Relaxed structures: W3Cu on amorphous SiO2

The learned potential PET-MAD made the oxide and the electrode by melting and quenching. DFT then relaxed the atoms toward forces of 0.1 eV/Å.

A periodic stack of oxide and electrode (Cu21O68Si34W61), relaxed in r2SCAN:
184
Lattice="10.5 0 0 0 10.5 0 0 0 26.0573" pbc="T T T"
Si 5.428 1.529 0.003
O 1.685 3.453 0.031
O 3.844 7.928 0.011
O 4.071 2.38 0.109
O 5.011 10.458 0.056
O 1.849 6.011 0.325
Si 2.265 7.583 0.271
O 6.437 8.273 0.282
O 8.387 3.565 0.523
O 8.91 9.304 0.538
Si 4.974 8.932 0.595
Si 2.837 2.895 1.002
O 6.493 1.843 1.172
Si 7.785 8.341 1.178
O 8.481 6.867 1.398
O 1.813 8.491 1.525
Si 7.875 2.515 1.701
O 2.167 1.688 1.825
O 8.954 1.336 2.041
O 3.369 4.014 2.044
O 4.738 9.004 2.192
O 7.305 8.804 2.65
Si 8.744 6.429 2.917
O 0.036 9.725 2.904
Si 1.558 9.106 3.025
O 7.522 3.252 3.112
Si 9.721 0.591 3.293
O 9.674 5.106 3.329
Si 5.851 9.171 3.34
Si 1.933 1.473 3.421
O 2.399 10.407 3.587
Si 3.599 3.931 3.653
O 6.089 0.193 3.82
O 0.37 1.61 3.817
O 7.356 6.297 3.759
O 9.728 7.389 3.854
O 5.085 3.424 3.955
O 2.017 7.867 3.975
O 2.665 2.699 4.199
O 3.36 5.439 4.21
O 8.678 0.284 4.485
Si 6.591 3.26 4.46
Si 10.169 6.005 4.644
O 5.395 8.325 4.621
Si 2.496 6.634 4.923
Si 7.161 0.446 5.028
O 1.094 5.83 5.282
O 6.886 1.982 5.407
Si 7.421 5.948 5.352
O 6.846 4.477 5.492
O 9.025 5.872 5.83
Si 5.784 8.507 6.245
O 6.876 9.815 6.175
O 3.121 7.146 6.292
O 6.757 7.061 6.296
Cu 3.935 5.601 7.537
Cu 3.863 2.547 7.651
W 3.989 8.282 7.989
Cu 10.159 1.121 8.127
Cu 10.008 3.528 8.052
W 9.379 6.117 8.101
Cu 1.632 6.994 8.107
Cu 1.584 9.712 8.259
W 1.963 4.177 8.468
W 6.195 7.01 8.543
Cu 9.326 9.262 8.513
W 6.762 9.646 8.842
W 4.309 0.222 8.866
Cu 6.029 2.144 8.958
W 1.97 1.67 9.206
W 7.809 4.435 9.303
W 4.449 4.19 9.548
Cu 8.15 1.317 9.578
W 0.182 5.388 10.089
W 3.413 6.574 10.087
W 8.308 7.189 10.096
W 0.474 7.971 10.072
W 0.115 0.007 10.367
W 9.953 2.927 10.534
W 2.913 9.427 10.534
W 5.546 8.64 10.758
W 6.044 5.86 10.897
W 4.016 1.877 11.036
W 2.152 3.757 11.016
W 8.299 9.548 11.145
Cu 6.254 0.573 11.329
W 6.645 3.181 11.303
Cu 8.429 5.074 11.873
Cu 1.941 6.085 12.069
W 1.338 1.305 12.173
W 8.674 1.548 12.226
W 4.154 4.423 12.435
W 10.073 7.12 12.404
W 4.383 7.359 12.737
W 7.284 7.586 12.743
W 1.742 8.632 12.739
W 0.074 4.06 12.831
W 3.8 10.477 12.801
W 9.886 9.881 13.319
W 5.618 2.068 13.432
W 6.299 5.197 13.584
W 6.071 9.614 13.927
W 2.48 2.966 14.079
W 8.055 3.301 14.233
Cu 10.312 1.874 14.338
Cu 8.084 0.678 14.549
W 1.32 5.977 14.524
W 8.804 6.168 14.483
W 1.73 0.163 14.595
Cu 3.796 5.723 14.706
W 3.601 8.553 14.934
W 0.583 8.212 15.294
W 4.16 0.786 15.443
W 5.865 6.96 15.54
W 8.115 8.679 15.488
W 5.141 3.74 15.568
W 10.439 4.061 15.59
W 6.543 1.452 16.222
W 10.052 10.437 16.201
W 7.595 4.675 16.352
W 1.495 1.926 16.5
Cu 5.689 9.406 16.634
W 2.441 4.582 16.679
W 2.676 7.15 16.866
W 8.944 2.291 16.975
W 10.126 6.343 16.989
W 2.26 9.845 17.143
Cu 4.022 2.408 17.44
W 4.803 5.509 17.426
W 7.59 7.171 17.442
W 8.036 10.346 17.755
W 0.07 8.648 18.024
Cu 6.487 3.212 18.062
W 0.317 3.65 18.066
Cu 0.283 0.922 18.495
Cu 8.547 4.806 18.652
Cu 1.364 6.06 18.747
O 3.396 9.868 19.868
O 7.913 0.338 20.12
O 3.391 2.211 20.107
O 4.745 4.7 20.094
O 5.09 7.437 20.255
O 10.039 9.068 20.384
O 5.903 2.373 20.597
Si 4.562 8.956 20.615
Si 2.994 0.75 20.7
O 5.67 10.153 20.727
Si 4.498 3.213 20.783
O 1.383 0.63 20.916
Si 6.594 0.96 20.954
Si 4.997 6.012 21.081
Si 8.647 9.716 21.078
Si 0.456 9.955 21.498
O 7.563 8.757 21.798
O 6.299 5.569 22.007
O 9.583 0.051 22.15
O 3.709 6.037 22.084
O 3.991 8.699 22.121
O 3.747 0.737 22.171
O 4 3.506 22.314
O 7.218 1.205 22.438
O 1.205 9.044 22.575
Si 4.133 9.959 23.124
Si 3.662 4.848 23.205
Si 6.94 8.74 23.336
O 5.713 9.83 23.589
Si 6.331 5.767 23.66
O 6.241 7.369 23.732
Si 7.515 1.761 23.938
O 8.468 3.069 23.928
O 2.247 4.869 23.984
O 4.942 5.095 24.202
O 8.318 8.875 24.163
Si 1.457 9.337 24.155
O 2.955 9.991 24.253
O 6.074 1.992 24.64
O 7.595 5.312 24.576
O 0.192 10.16 24.764
O 8.312 0.78 24.941
O 1.479 7.967 24.965
Si 8.697 4.199 25.088
O 10.218 4.818 25.061
Si 9.121 9.912 25.11
Si 1.336 4.837 25.354

A periodic stack of oxide and electrode (Cu21O68Si34W61), relaxed in r2SCAN:
184
Lattice="10.5 0 0 0 10.5 0 0 0 27.0392" pbc="T T T"
O 3.85 0.369 0.049
O 1.327 6.005 0.202
O 2.841 3.879 0.604
O 5.563 8.974 0.841
Si 6.958 8.184 0.9
O 8.15 9.246 1.126
O 10.335 7.931 1.266
Si 4.532 10.122 1.285
Si 0.7 6.603 1.581
O 10.253 0.092 1.941
O 1.874 1.744 1.924
Si 9.522 9.147 1.982
O 3.303 9.305 1.963
Si 2.712 3.15 2.064
O 6.924 7.103 2.134
O 5.344 0.717 2.155
O 10.319 5.433 2.302
O 1.855 7.124 2.598
Si 0.498 1.312 2.701
O 4.141 2.896 2.76
O 4.415 6.999 2.824
O 10.166 2.725 2.853
Si 3.146 8.009 2.917
O 1.877 4.089 3.091
Si 0.265 4.197 3.28
Si 5.887 7.404 3.342
Si 5.048 1.71 3.403
O 9.191 8.742 3.507
O 5.985 9.013 3.758
O 6.343 2.378 4.113
O 0.861 0.729 4.168
O 4.19 0.791 4.447
O 3.115 8.664 4.392
O 10.396 4.557 4.806
O 6.168 6.981 4.918
Si 9.191 8.427 5.091
Si 3.687 9.956 5.182
O 7.851 4.393 5.257
O 9.192 6.825 5.282
Si 7.218 2.87 5.423
Si 6.285 8.595 5.355
Si 0.863 0.089 5.644
O 8.473 1.826 5.625
Si 9.192 5.24 5.671
O 7.795 9.012 5.747
O 10.482 9.215 5.7
O 4.987 9.364 6.082
O 2.413 10.356 6.089
O 0.305 1.188 6.705
O 6.262 2.819 6.724
Si 9.233 1.783 7.118
O 9.521 5.208 7.289
Cu 3.663 5.157 7.602
Cu 1.3 7.876 8.084
W 4.522 8.804 8.274
W 6.65 2.789 8.629
Cu 2.449 3.387 8.796
W 9.173 3.699 8.761
W 0.909 5.35 8.819
W 1.081 1.21 8.904
W 5.95 6.763 8.928
W 9.209 6.664 9.055
W 7.65 8.691 9.101
Cu 6.228 0.258 9.177
W 3.843 1.084 9.152
Cu 10.236 9.238 9.277
W 3.254 6.832 9.37
W 8.778 0.951 9.45
W 4.646 4.164 9.782
W 2.396 9.649 9.897
W 7.181 4.827 10.244
Cu 0.906 7.296 10.49
W 0.507 3.187 10.688
W 5.085 8.922 10.672
W 5.764 1.922 11.205
W 2.962 2.308 11.172
W 2.51 5.218 11.175
W 0.253 0.594 11.257
W 9.713 5.433 11.331
W 8.365 2.579 11.387
W 7.446 7.381 11.378
W 7.747 10.231 11.453
W 4.971 6.382 11.63
Cu 2.841 7.87 11.834
W 9.792 8.605 11.915
Cu 3.404 10.38 12.126
W 4.638 4.049 12.808
W 7.17 4.589 12.882
Cu 5.675 9.923 12.914
W 1.003 6.632 13.196
W 1.65 4.115 13.33
Cu 1.507 9.44 13.32
W 9.674 3.349 13.536
W 9.709 0.545 13.638
W 7.237 1.362 13.599
W 1.78 1.609 13.594
W 4.487 1.652 13.741
W 8.82 6.446 13.684
Cu 7.753 8.996 13.721
Cu 4.027 8.479 13.777
W 6.155 6.822 13.951
W 3.454 5.997 14.264
W 10.057 8.406 14.713
Cu 6.202 3.221 14.937
W 3.338 10.455 15.402
W 3.408 3.332 15.517
W 8.336 4.602 15.529
W 5.984 10.055 15.481
W 2.008 7.989 15.625
W 0.515 5.461 15.699
W 0.688 0.013 15.793
W 0.534 2.708 15.772
Cu 8.489 2.037 15.902
W 7.686 7.515 16.008
Cu 8.503 10.133 15.954
W 5.633 5.319 16.174
W 4.664 8.022 16.333
W 5.383 1.697 16.764
W 3.326 5.922 17.035
W 2.545 1.503 17.309
W 9.908 8.458 17.328
Cu 7.118 3.495 17.594
Cu 1.911 3.984 17.646
Cu 10.017 0.951 17.751
W 9.896 3.839 17.849
W 8.605 5.928 17.756
W 1.987 9.289 17.798
Cu 7.526 0.898 17.898
W 6.646 8.872 17.881
Cu 4.446 3.739 17.998
W 0.997 6.553 17.998
W 4.504 10.378 18.201
W 6.021 6.399 18.43
Cu 3.772 7.75 18.841
O 10.363 3.066 19.818
O 4.697 0.768 20.514
O 2.308 2.154 20.459
O 5.96 5.643 20.597
Si 0.748 2.062 20.842
O 0.237 0.547 20.93
O 10.491 8.283 20.989
Si 3.789 2.099 21.062
O 4.526 3.525 21.142
Si 10.052 4.147 21.092
O 8.448 4.178 21.182
Si 7.418 5.4 21.434
O 0.16 5.624 21.389
O 8.29 6.745 21.574
Si 9.894 7 21.795
Si 0.126 9.694 21.808
Si 5.1 4.853 21.861
Si 4.756 0.189 22.101
O 0.368 3.093 22.064
O 4.036 9.268 22.338
O 3.757 1.43 22.564
O 6.514 4.811 22.694
O 9.244 9.742 22.682
O 3.993 5.483 22.838
O 1.436 9.597 22.759
O 6.159 0.297 22.898
O 10.049 7.394 23.393
Si 2.807 9.06 23.412
O 2.724 7.504 23.826
Si 9.099 8.636 23.892
O 7.642 7.952 24.034
O 10.416 1.558 24.201
Si 3.754 6.321 24.232
Si 6.295 0.447 24.535
O 5.171 6.992 24.692
O 3.176 9.902 24.728
O 7.775 1.009 24.938
O 5.025 1.34 25.027
Si 6.429 7.928 25.107
Si 9.37 0.712 25.193
O 6.023 9.495 25.205
O 9.513 9.565 25.175
O 3.089 5.368 25.376
O 2.315 1.707 25.492
Si 0.77 2.181 25.502
Si 3.592 0.726 25.558
O 0.928 3.781 25.793
O 10.147 1.415 26.492
Si 2.058 4.754 26.501
O 7.049 7.419 26.516

A periodic stack of oxide and electrode (Cu21O68Si34W61), relaxed in r2SCAN:
184
Lattice="10.5 0 0 0 10.5 0 0 0 27.2558" pbc="T T T"
Si 1.78 9.194 0.036
Si 3.297 4.913 0.122
O 0.978 1.8 0.339
O 1.782 5.224 0.619
Si 0.606 6.34 0.586
O 4.015 3.945 1.222
Si 4.115 2.312 1.265
O 6.799 7.852 1.298
O 1.591 9.985 1.442
Si 1.415 1.082 1.746
O 5.5 1.744 1.863
O 0.016 6.706 2.035
O 2.862 1.721 2.129
O 7.349 10.31 2.358
Si 7.171 8.691 2.633
Si 6.508 1.093 2.939
O 0.27 1.262 2.877
O 8.56 8.068 3.277
Si 9.799 6.994 3.45
O 5.802 8.558 3.523
O 7.373 2.318 3.571
O 9.197 5.564 3.918
O 5.723 0.517 4.231
Si 0.066 1.701 4.438
O 0.155 3.326 4.435
O 4.627 3.964 4.584
O 0.466 7.36 4.568
Si 5.062 9.576 4.565
O 3.459 9.909 4.552
Si 9.731 4.518 5.026
O 1.292 0.973 5.188
O 9.095 1.398 5.171
Si 7.773 2.43 5.151
O 2.547 5.671 5.158
Si 4.056 5.208 5.512
Si 2.756 0.438 5.641
O 8.38 3.861 5.642
O 4.997 6.511 5.553
Si 1.228 6.463 5.74
O 3.745 1.728 5.836
Si 4.809 2.916 5.864
O 6.366 2.407 6.042
O 5.44 9.025 6.03
O 0.116 5.318 6.116
Si 5.423 7.569 6.775
O 4.255 4.191 6.877
O 2.59 10.15 7.014
O 1.679 7.201 7.095
Cu 8.111 7.758 7.922
Cu 8.806 0.104 8.312
Cu 9.521 2.478 8.534
W 7.727 5.128 8.537
Cu 10.172 6.479 8.734
Cu 2.258 2.476 8.758
W 2.556 7.01 8.868
W 2.524 10.327 8.92
Cu 0.736 4.268 8.988
W 5.649 7.011 9.052
W 3.718 4.71 9.193
W 6.868 2.176 9.325
W 7.036 9.192 9.674
W 4.327 1.536 9.988
W 9.906 8.987 10.037
W 0.524 0.974 10.093
W 4.222 8.935 10.145
W 9.006 4.047 10.406
W 6.111 4.834 10.441
W 8.317 6.845 10.421
W 8.422 0.85 10.728
W 1.133 6.042 10.879
W 1.558 3.192 11.243
W 1.691 8.716 11.2
W 3.707 6.344 11.418
W 5.892 0.043 11.554
Cu 4.119 3.539 11.552
W 6.944 2.809 11.95
W 2.745 0.728 11.957
W 6.006 7.452 11.975
W 8.026 8.998 12.37
W 10.307 0.037 12.48
W 9.803 2.603 12.588
W 8.311 5.423 12.635
W 10.087 7.603 12.858
W 3.841 8.955 12.924
Cu 2.792 4.653 13.143
Cu 0.401 4.897 13.174
W 4.883 1.746 13.283
W 5.744 4.746 13.253
W 1.981 7.146 13.533
W 7.819 0.865 13.596
W 1.693 2.196 13.951
W 1.544 9.764 14.135
Cu 8.145 3.507 14.38
W 4.454 6.636 14.443
W 7.471 7.211 14.366
W 5.759 9.503 14.396
Cu 9.534 9.368 14.675
Cu 9.606 5.863 15.046
W 4.131 3.689 15.1
W 3.646 0.747 15.29
Cu 0.004 3.64 15.338
W 6.43 1.897 15.479
W 2.021 5.454 15.539
W 9.38 1.461 15.709
W 6.579 5.062 15.75
W 3.229 8.494 15.952
W 0.542 7.899 16.132
W 7.593 9.765 16.074
Cu 1.172 0.55 16.405
W 5.803 7.603 16.567
W 2.202 3.033 16.783
W 8.285 3.678 17.14
W 8.496 6.993 17.178
W 5.259 10.447 17.233
W 5.32 3.161 17.305
W 4.014 5.522 17.325
W 0.187 5.199 17.451
W 9.563 10.109 17.781
Cu 2.144 6.976 17.899
Cu 3.106 0.893 18.002
W 10.438 2.616 17.971
Cu 1.795 9.398 18.05
W 7.423 1.419 18.205
Cu 6.456 5.641 18.283
W 4.318 8.285 18.375
W 7.165 8.863 18.435
W 10.362 7.676 18.639
Cu 3.571 2.969 19.038
Cu 2.107 4.775 18.965
Cu 8.738 5.369 19.103
Si 10.021 0.429 20.135
O 7.02 1.67 20.067
O 0.094 2.146 20.177
O 0.939 7.397 20.903
O 0.784 10.117 20.896
O 1.307 4.515 21.069
O 8.942 0.558 21.396
Si 7.353 0.868 21.422
Si 0.44 3.117 21.443
O 6.499 9.948 21.471
Si 1.34 6.025 21.755
Si 0.827 8.81 21.819
O 9.662 3.684 22.31
O 2.808 6.322 22.393
O 1.285 2.207 22.494
O 4.761 8.165 22.598
O 9.931 8.668 22.593
O 6.966 1.68 22.792
O 2.142 8.793 22.779
Si 6.032 9.151 22.822
O 0.17 6.016 22.877
Si 3.3 7.697 23.144
O 7.342 8.306 23.323
Si 10.07 4.676 23.555
Si 8.878 8.622 23.792
O 5.565 10.297 23.891
Si 1.264 2.47 24.098
Si 6.189 1.288 24.165
O 0.869 4.032 24.3
O 8.87 10.084 24.475
O 5.134 2.439 24.578
O 8.873 5.01 24.577
O 2.654 2.004 24.719
O 3.365 7.452 24.744
O 0.137 1.698 24.947
O 9.373 7.542 24.886
O 7.101 1.153 25.5
Si 3.871 2.608 25.572
Si 8.942 6.208 25.686
Si 8.201 0.045 25.876
O 3.475 4.136 25.953
O 5.557 8.058 26.079
O 1.103 10.106 26.143
Si 4.016 7.676 26.214
Si 0.275 0.979 26.379
O 7.55 6.505 26.429
O 7.717 9.225 26.631
O 9.998 5.776 26.819
O 9.273 0.702 26.875
Si 6.895 7.893 26.946
O 4.056 1.802 26.969
O 3.334 8.934 26.967
O 3.972 6.359 27.155
O 1.096 7.747 27.244

A periodic stack of oxide and electrode (Cu21O68Si34W61), relaxed in r2SCAN:
184
Lattice="10.5 0 0 0 10.5 0 0 0 26.5071" pbc="T T T"
O 3.575 8.652 0.326
Si 7.533 3.844 0.422
O 6.217 4.8 0.431
O 0.449 2.89 0.731
O 3.005 2.137 0.845
Si 4.708 5.257 0.852
O 8.838 4.562 1.052
O 8.212 9.079 1.084
O 7.28 2.5 1.327
Si 10.284 4.091 1.587
O 0.763 5.368 1.552
O 4.586 6.67 1.646
Si 3.566 7.924 1.799
O 4.194 4.188 1.941
Si 3.752 2.665 2.159
O 2.058 7.484 2.194
O 9.898 7.517 2.347
O 5.049 1.753 2.451
Si 0.737 6.648 2.539
Si 8.929 8.8 2.497
Si 6.578 2.186 2.759
O 4.003 8.908 3.001
O 9.851 10.048 2.963
O 10.119 3.715 3.169
O 2.755 2.635 3.41
O 7.756 8.636 3.582
O 7.221 1.04 3.734
O 6.625 3.572 3.651
O 0.659 6.019 4.053
O 0.748 1.262 4.29
Si 10.366 10.436 4.444
Si 0.031 4.581 4.484
Si 4.239 8.953 4.61
Si 1.865 2.322 4.694
O 7.749 6.431 4.89
Si 7.17 7.929 4.902
O 5.559 8.074 4.902
O 4.358 0.005 5.038
O 0.722 9.208 5.046
O 1.226 3.733 5.233
Si 7.671 0.947 5.329
Si 6.465 3.375 5.251
O 9.127 0.282 5.423
O 5.085 2.589 5.472
O 3.042 8.306 5.516
O 9.347 4.653 5.553
O 7.749 2.522 5.794
O 2.716 1.764 5.927
Si 4.274 1.296 6.007
O 6.561 4.715 6.151
Si 8.128 5.544 6.227
O 7.728 8.513 6.286
Si 1.619 8.597 6.293
O 6.59 0.381 6.367
Cu 1.944 4.583 7.102
O 4.502 1.099 7.614
Cu 4.858 7.431 7.998
Cu 10.225 3.99 8.146
Cu 0.868 1.233 8.189
W 7.369 8.492 8.166
Cu 7.849 2.758 8.267
W 5.969 4.863 8.279
Cu 0.821 9.136 8.304
W 6.335 0.283 8.403
Cu 8.509 5.711 8.463
W 3.514 5.432 8.919
W 1.002 6.339 8.916
W 9.126 0.03 9.03
Cu 2.814 8.257 9.227
W 3.307 0.509 9.312
W 5.178 2.582 9.435
W 1.923 3.217 9.462
W 9.421 7.869 9.708
Cu 5.039 9.002 9.781
W 6.446 6.732 9.979
W 9.847 2.392 10.051
W 1.1 0.084 10.49
W 7.326 4.266 10.528
W 7.466 1.577 10.562
W 9.926 5.001 10.781
W 7.38 9.326 10.856
Cu 3.938 7.109 11
Cu 5.264 0.479 11.096
W 4.616 4.543 11.061
W 1.063 7.57 11.206
W 2.079 5.032 11.331
W 3.168 1.971 11.412
W 3.065 9.45 11.812
W 9.496 10.452 11.937
W 8.697 7.154 12.052
W 0.655 2.518 12.355
Cu 5.786 6.292 12.415
W 5.802 2.849 12.598
W 8.641 2.74 12.743
W 5.469 8.79 12.667
Cu 7.069 0.579 12.964
W 0.345 5.448 13.293
W 7.702 5.069 13.409
W 3.077 6.643 13.396
W 2.851 3.573 13.493
W 0.417 8.649 13.529
W 1.861 0.461 13.63
W 4.526 0.667 13.572
Cu 8.106 9.045 13.672
W 9.39 0.804 14.463
W 4.982 4.824 14.485
Cu 9.131 6.836 14.642
W 6.239 7.406 14.677
W 3.39 8.845 14.773
W 9.594 3.895 15.066
W 7.033 2.808 15.19
W 4.335 2.426 15.385
W 6.315 10.335 15.389
W 1.23 2.085 15.645
W 1.131 7.11 15.656
W 2.233 4.569 15.822
W 0.825 9.894 15.958
W 7.256 5.642 16.106
W 3.988 6.48 16.195
W 8.6 8.781 16.213
W 3.381 0.335 16.56
W 8.88 1.174 16.927
W 9.786 5.782 17.002
W 5.584 8.475 17.044
W 5.872 1.445 17.336
W 4.899 4.206 17.409
Cu 0.077 3.38 17.502
W 7.889 3.567 17.501
W 2.758 8.549 17.522
W 2.788 2.619 17.818
W 0.025 8.333 17.825
Cu 1.78 6.111 18.008
Cu 0.899 0.778 18.082
Cu 7.844 7.254 18.127
W 7.438 9.945 18.139
Cu 4.26 6.615 18.727
Cu 4.625 10.097 18.732
O 6.481 4.191 18.876
O 1.718 2.168 19.611
Si 3.665 4.506 19.681
O 2.181 4.541 20.449
Si 6.356 4.036 20.49
O 7.438 2.848 20.783
Si 1.248 3.224 20.761
O 10.096 3.408 20.779
O 4.769 3.835 20.783
O 9.348 0.949 21.305
O 6.768 5.394 21.271
Si 8.891 2.515 21.429
O 0.216 9.086 21.414
O 8.747 7.015 21.53
O 1.512 2.873 22.349
Si 9.78 8.007 22.26
Si 10.009 10.347 22.274
Si 7.553 6.263 22.363
O 8.622 2.726 23.007
O 8.96 9.272 22.959
O 6.659 7.413 23.088
O 0.066 7.117 23.353
O 0.389 0.473 23.497
O 8.144 5.299 23.516
O 2.389 4.946 23.708
Si 1.404 3.658 23.76
Si 8.789 3.921 24.072
O 10.393 4.1 24.194
O 4.891 9.216 24.328
Si 6.247 8.255 24.404
O 3.218 7.274 24.497
Si 0.323 7.449 24.925
O 1.986 2.855 25.025
Si 2.649 5.862 25.005
O 1.093 8.875 24.964
Si 0.483 10.364 25.021
O 7.362 9.151 25.083
O 7.984 3.49 25.408
Si 4.177 8.194 25.399
O 1.188 6.277 25.607
O 5.573 7.301 25.571
O 9.428 7.654 25.722
O 9.521 10.332 25.693
Si 8.625 9.042 26.04
O 1.385 0.66 26.062
O 3.641 5.229 26.118
Si 1.686 2.182 26.449

A periodic stack of oxide and electrode (Cu21O68Si34W61), relaxed in r2SCAN:
184
Lattice="10.5 0 0 0 10.5 0 0 0 27.1471" pbc="T T T"
Si 0.821 0.388 0.116
O 5.819 4.553 0.253
Si 0.866 5.957 0.404
O 1.466 1.785 0.706
O 7.963 9.043 0.712
O 4.956 7.762 0.863
Si 0.51 3.088 0.994
O 1.131 9.711 1.177
O 1.047 4.584 1.263
O 0.624 7.155 1.474
Si 5.861 5.081 1.755
O 7.19 6.09 1.928
O 6.698 0.173 2.198
O 4.428 5.71 2.208
Si 1.29 8.448 2.188
Si 7.933 9.604 2.212
O 10.09 2.78 2.308
Si 4.278 7.339 2.26
O 2.826 7.998 2.435
O 9.309 10.384 2.598
O 6.458 4.114 2.96
Si 7.603 5.268 3.311
O 7.697 8.473 3.372
O 9.136 4.855 3.54
O 5.168 7.853 3.495
Si 6.366 0.95 3.559
O 0.611 8.911 3.608
O 4.856 1.466 3.664
Si 10.071 3.547 3.748
Si 10.311 10.321 3.899
O 7.555 1.94 3.99
O 0.938 0.968 4.157
O 1.082 3.635 4.343
Si 6.573 7.706 4.28
O 7.135 6.208 4.547
O 6.572 10.395 4.792
O 9.531 2.744 5.066
O 9.283 0.101 5.153
Si 4.29 1.402 5.205
Si 1.364 2.211 5.175
O 2.962 2.225 5.205
Si 8.477 1.529 5.282
O 4.194 10.307 5.69
O 6.142 8.187 5.805
Si 5.698 9.729 5.971
O 5.371 2.088 6.181
O 7.848 1.774 6.743
O 0.985 1.997 6.746
O 6.21 10.362 7.378
Si 6.333 1.661 7.465
Cu 9.25 3.883 7.977
Cu 7.132 5.188 7.967
Cu 0.942 5.049 8.38
Cu 7.127 7.561 8.537
Cu 4.854 4.298 8.616
W 1.195 1.902 8.683
Cu 3.153 8.782 8.938
Cu 0.757 7.601 9.049
Cu 9.133 9.048 9.348
Cu 3.417 6.249 9.449
W 6.677 10.017 9.481
W 9.077 6.104 9.608
W 5.643 2.149 9.764
W 8.81 1.28 9.947
Cu 7.702 3.782 9.911
W 3.42 0.699 9.95
W 2.704 3.588 9.974
W 6.066 5.876 10.228
W 0.945 10.079 10.155
W 10.279 3.508 10.255
W 1.066 5.692 10.815
W 4.942 8.211 10.958
W 7.481 8.034 11.146
W 2.275 8.026 11.168
W 10.042 7.802 11.565
W 0.976 1.598 11.662
W 6.161 0.446 11.756
W 6.003 3.592 11.907
W 9.117 10.261 11.888
W 3.668 2.425 11.984
W 8.837 5.169 12.045
W 3.438 5.621 12.002
W 8.434 2.497 12.306
W 3.672 10.163 12.34
W 5.931 6.204 12.744
W 1.445 3.939 12.988
W 1.08 9.674 13.185
W 0.798 6.743 13.493
W 3.588 7.72 13.65
W 6.289 8.894 13.737
Cu 7.818 0.444 13.855
W 8.29 6.818 14.039
W 5.502 1.632 14.095
W 10.215 1.692 14.111
Cu 4.162 4.04 14.068
W 2.578 1.336 14.16
W 6.948 4.238 14.222
W 9.793 4.325 14.516
W 9.482 9.162 14.75
Cu 4.212 9.915 14.776
W 2.407 5.824 15.235
W 5.635 6.353 15.342
W 1.683 8.546 15.539
W 7.947 2.221 15.606
W 2.129 3.215 15.806
W 6.578 10.359 16.031
W 0.819 0.573 16.126
W 10.296 6.474 16.232
W 5.537 3.451 16.336
W 7.527 7.942 16.405
W 7.896 5.122 16.545
W 4.21 8.158 16.559
W 3.903 0.938 16.67
W 10.103 3.146 16.951
W 4 5.478 17.293
W 10.186 8.849 17.265
Cu 8.856 0.788 17.573
Cu 6.23 1.523 18.014
W 1.544 4.59 17.968
W 2.384 9.748 17.982
W 1.901 7.161 18.128
W 3.841 2.901 18.22
W 7.944 3.295 18.344
Cu 5.983 7.059 18.309
W 5.389 9.613 18.258
W 1.61 1.823 18.414
Cu 8.669 6.844 18.43
Cu 7.916 9.242 18.59
Cu 5.824 4.635 18.795
Cu 3.907 0.733 19.568
W 3.712 8.188 19.622
Cu 3.767 5.48 19.742
Si 10.039 3.372 19.864
O 0.621 4.68 19.876
O 7.253 4.214 20.029
O 0.729 2.202 20.287
Si 1.464 5.993 20.554
O 9.333 3.583 21.381
O 3.177 8.668 21.45
Si 7.963 4.466 21.456
O 2.698 5.154 21.505
O 8.363 6.037 21.585
O 2.368 0.663 21.721
Si 1.158 1.737 21.814
O 0.5 6.485 21.767
O 9.286 8.465 21.951
O 10.307 0.904 22.174
Si 9.539 6.891 22.32
Si 2.422 9.688 22.435
O 6.936 4.021 22.609
Si 9.879 9.863 22.59
O 1.709 3.009 22.681
Si 2.873 4.181 22.835
O 4.35 3.442 22.947
O 0.891 9.314 22.918
O 8.519 10.262 23.387
Si 5.888 3.177 23.502
O 6.48 1.625 23.599
O 9.495 6.435 23.885
O 3.172 9.866 23.862
O 2.637 5.152 24.141
Si 7.776 0.876 24.279
O 8.886 1.994 24.725
O 1.994 7.761 24.882
O 5.931 3.746 25.003
Si 2.772 6.357 25.232
Si 2.503 9.293 25.223
Si 9.02 6.481 25.437
O 4.329 6.742 25.503
O 8.704 8.064 25.631
O 7.467 0.063 25.663
O 7.798 5.437 25.755
O 1.404 10.332 25.836
O 6.21 8.409 25.884
Si 6.878 4.175 26.231
Si 9.099 2.178 26.323
Si 7.615 9.061 26.284
O 3.677 9.174 26.323
Si 4.785 8 26.435
O 10.182 6.054 26.468
O 10.211 3.27 26.732
O 2.242 5.965 26.707
O 7.706 2.883 26.814
O 9.739 0.794 26.978
